Relaxed structures: Fm-3m NaI(100) on P63/mmc Sc2O2S(0001)

5 cells of NaI(100) on 9 of Sc2O2S(0001), with [001] along [1-100]; the film is strained by −0.5% and −4.2% in the plane and +1.3% along its normal. The learned potential PET-MAD placed the film on the substrate, for up to three pairs of terminations. DFT then relaxed up to 6 Å on each side of the interface, with the rest of the substrate held and the rest of the film rigid, and the same atoms of each slab alone.

The interface (30 I, 30 Na, 54 O, 27 S and 54 Sc atoms), relaxed in r2SCAN+rVV10:
195
Lattice="0 6.1096 0 -15.8732 -3.0548 0 0 0 50.4" pbc="T T F"
O -12.349 -1.017 7.043
O -8.821 -1.017 7.043
O -5.294 -1.017 7.043
O -14.112 2.037 7.043
O -10.585 2.037 7.043
O -7.058 2.037 7.043
O -3.53 2.038 7.043
O -0.003 2.037 7.043
O -1.766 5.092 7.043
Sc -14.114 -2.037 7.62
Sc -10.586 -2.037 7.62
Sc -12.35 1.018 7.62
Sc -8.823 1.018 7.62
Sc -5.295 1.018 7.62
Sc -1.768 1.018 7.62
Sc -7.059 4.072 7.62
Sc -3.532 4.072 7.62
Sc -0.004 4.072 7.62
S -14.114 -0.001 9.403
S -10.586 -0.001 9.403
S -7.059 -0.001 9.403
S -3.531 -0.001 9.403
S -0.004 -0.001 9.403
S -12.35 3.054 9.403
S -8.822 3.054 9.403
S -5.295 3.054 9.403
S -1.768 3.054 9.403
Sc -14.113 -2.038 11.191
Sc -12.349 1.016 11.191
Sc -8.822 1.016 11.191
Sc -5.295 1.016 11.191
Sc -1.767 1.016 11.191
Sc -10.586 4.071 11.191
Sc -7.058 4.071 11.191
Sc -3.531 4.071 11.191
Sc -0.003 4.071 11.191
O -12.35 -1.019 11.707
O -8.823 -1.019 11.707
O -5.295 -1.019 11.707
O -14.114 2.036 11.707
O -10.586 2.036 11.707
O -7.059 2.036 11.707
O -3.532 2.036 11.707
O -0.004 2.036 11.707
O -1.768 5.091 11.707
O -14.11 -2.037 13.337
O -10.582 -2.037 13.337
O -12.346 1.018 13.337
O -8.818 1.018 13.337
O -5.291 1.018 13.337
O -1.764 1.018 13.337
O -7.055 4.073 13.337
O -3.527 4.073 13.337
O 0 4.073 13.337
Sc -12.346 -1.018 13.861
Sc -8.818 -1.018 13.861
Sc -5.291 -1.018 13.861
Sc -14.11 2.036 13.861
Sc -10.582 2.036 13.861
Sc -7.055 2.036 13.861
Sc -3.527 2.036 13.861
Sc 0 2.036 13.861
Sc -1.764 5.091 13.861
S -14.11 0 15.653
S -10.582 0 15.653
S -7.055 0 15.653
S -3.527 0 15.653
S 0 0 15.653
S -12.346 3.055 15.653
S -8.818 3.055 15.653
S -5.291 3.055 15.653
S -1.764 3.055 15.653
Sc -12.346 -1.018 17.446
Sc -8.818 -1.018 17.446
Sc -5.291 -1.018 17.446
Sc -14.11 2.036 17.446
Sc -10.582 2.036 17.446
Sc -7.055 2.036 17.446
Sc -3.527 2.036 17.446
Sc 0 2.036 17.446
Sc -1.764 5.091 17.446
O -14.11 -2.037 17.97
O -10.582 -2.037 17.97
O -12.346 1.018 17.97
O -8.818 1.018 17.97
O -5.291 1.018 17.97
O -1.764 1.018 17.97
O -7.055 4.073 17.97
O -3.527 4.073 17.97
O 0 4.073 17.97
O -12.342 -1.02 19.594
O -8.823 -1.019 19.594
O -5.286 -1.017 19.595
O -14.108 2.04 19.594
O -10.583 2.032 19.593
O -7.055 2.041 19.593
O -3.525 2.032 19.595
O -0.005 2.039 19.595
O -1.767 5.087 19.596
Sc -14.108 -2.036 20.101
Sc -12.342 1.018 20.111
Sc -8.823 1.018 20.108
Sc -5.287 1.019 20.104
Sc -1.767 1.016 20.118
Sc -10.583 4.071 20.121
Sc -7.055 4.074 20.1
Sc -3.525 4.071 20.12
Sc -0.003 4.074 20.103
S -14.098 0.005 21.864
S -10.586 -0.009 21.939
S -7.063 0.005 21.86
S -3.504 -0.01 21.94
S -0.026 0.002 21.882
S -1.793 3.045 21.938
S -12.313 3.05 21.916
S -8.852 3.052 21.908
S -5.261 3.056 21.889
Sc -14.114 -2.036 23.593
Sc -15.86 1.014 23.614
Sc -5.31 1.013 23.622
Sc -7.054 4.075 23.588
Sc -12.369 1.011 23.7
Sc -8.797 1.011 23.675
Sc -10.58 -2.032 23.817
Sc -1.746 1.011 23.771
Sc -3.543 4.07 23.796
O -7.043 2.066 24.149
O -15.834 -0.997 24.183
O -8.772 -1.015 24.24
O -5.336 -0.999 24.194
O -14.131 2.065 24.157
O -12.392 -1.024 24.261
O -1.724 5.055 24.333
O -10.576 1.974 24.374
O -3.564 1.986 24.36
Na -10.497 1.438 26.924
Na -4.072 1.422 27.007
I -10.492 -1.659 27.183
I -4.119 4.435 27.227
Na -1.017 4.449 27.161
I -13.641 1.309 27.315
I -7.323 1.304 27.321
I -0.977 1.359 27.26
Na -13.63 -1.724 27.395
Na -7.331 4.379 27.426
I -10.485 1.328 30.418
I -4.152 1.325 30.425
I -0.949 4.376 30.449
I -13.673 -1.745 30.518
Na -10.493 -1.728 30.464
Na -13.642 1.309 30.484
Na -7.322 1.308 30.483
Na -1 1.32 30.472
I -7.308 4.364 30.528
Na -4.112 4.379 30.465
Na -13.663 -1.735 33.703
I -10.488 -1.735 33.703
I -13.663 1.319 33.703
Na -10.488 1.319 33.703
I -7.314 1.319 33.703
Na -4.139 1.319 33.703
I -0.964 1.319 33.703
Na -7.314 4.374 33.703
I -4.139 4.374 33.703
Na -0.964 4.374 33.703
I -13.663 -1.735 36.936
Na -10.488 -1.735 36.936
Na -13.663 1.319 36.936
I -10.488 1.319 36.936
Na -7.314 1.319 36.936
I -4.139 1.319 36.936
Na -0.964 1.319 36.936
I -7.314 4.374 36.936
Na -4.139 4.374 36.936
I -0.964 4.374 36.936
I -10.482 -1.733 40.118
I -13.657 1.322 40.118
I -7.308 1.322 40.118
I -0.958 1.322 40.118
I -4.133 4.377 40.118
Na -13.65 -1.732 40.193
Na -10.476 1.323 40.193
Na -4.126 1.323 40.193
Na -7.301 4.378 40.193
Na -0.952 4.378 40.193
Na -10.478 -1.729 43.236
Na -13.653 1.326 43.236
Na -7.304 1.326 43.236
Na -0.954 1.326 43.236
Na -4.129 4.381 43.236
I -13.653 -1.73 43.442
I -10.478 1.325 43.442
I -4.129 1.325 43.442
I -7.303 4.38 43.442
I -0.954 4.38 43.442

The strained slab of Fm-3m NaI(100) alone (30 I and 30 Na atoms), relaxed in r2SCAN+rVV10:
60
Lattice="0 6.1096 0 -15.8732 -3.0548 0 0 0 30.24" pbc="T T F"
I -10.478 -1.731 6.996
I -13.657 1.325 7.004
I -7.31 1.322 7.025
I -0.958 1.325 7.003
I -4.137 4.38 7.001
Na -13.657 -1.726 7.202
Na -10.484 1.323 7.204
Na -4.14 1.325 7.21
Na -7.307 4.377 7.206
Na -0.959 4.382 7.209
Na -10.488 -1.735 10.221
Na -13.661 1.322 10.234
Na -0.962 1.328 10.231
Na -4.137 4.383 10.226
I -13.657 -1.732 10.317
I -10.488 1.321 10.321
Na -7.313 1.314 10.265
I -4.138 1.325 10.323
I -7.309 4.372 10.322
I -0.963 4.378 10.324
Na -13.667 -1.735 13.505
I -10.493 -1.735 13.505
I -13.667 1.32 13.505
Na -10.493 1.32 13.505
I -7.318 1.32 13.505
Na -4.143 1.32 13.505
I -0.969 1.32 13.505
Na -7.318 4.374 13.505
I -4.143 4.374 13.505
Na -0.969 4.375 13.505
I -13.667 -1.735 16.738
Na -10.493 -1.735 16.738
Na -13.667 1.32 16.738
I -10.493 1.32 16.738
Na -7.318 1.32 16.738
I -4.143 1.32 16.738
Na -0.969 1.32 16.738
I -7.318 4.374 16.738
Na -4.143 4.374 16.738
I -0.969 4.375 16.738
I -10.486 -1.732 19.92
I -13.661 1.322 19.92
I -7.312 1.322 19.92
I -0.963 1.322 19.92
I -4.137 4.377 19.92
Na -13.654 -1.731 19.995
Na -10.48 1.324 19.995
Na -4.13 1.324 19.995
Na -7.305 4.378 19.995
Na -0.956 4.378 19.995
Na -10.483 -1.729 23.038
Na -13.657 1.326 23.038
Na -7.308 1.326 23.038
Na -0.959 1.326 23.038
Na -4.133 4.381 23.038
I -13.657 -1.729 23.244
I -10.482 1.325 23.244
I -4.133 1.325 23.244
I -7.308 4.38 23.244
I -0.959 4.38 23.244
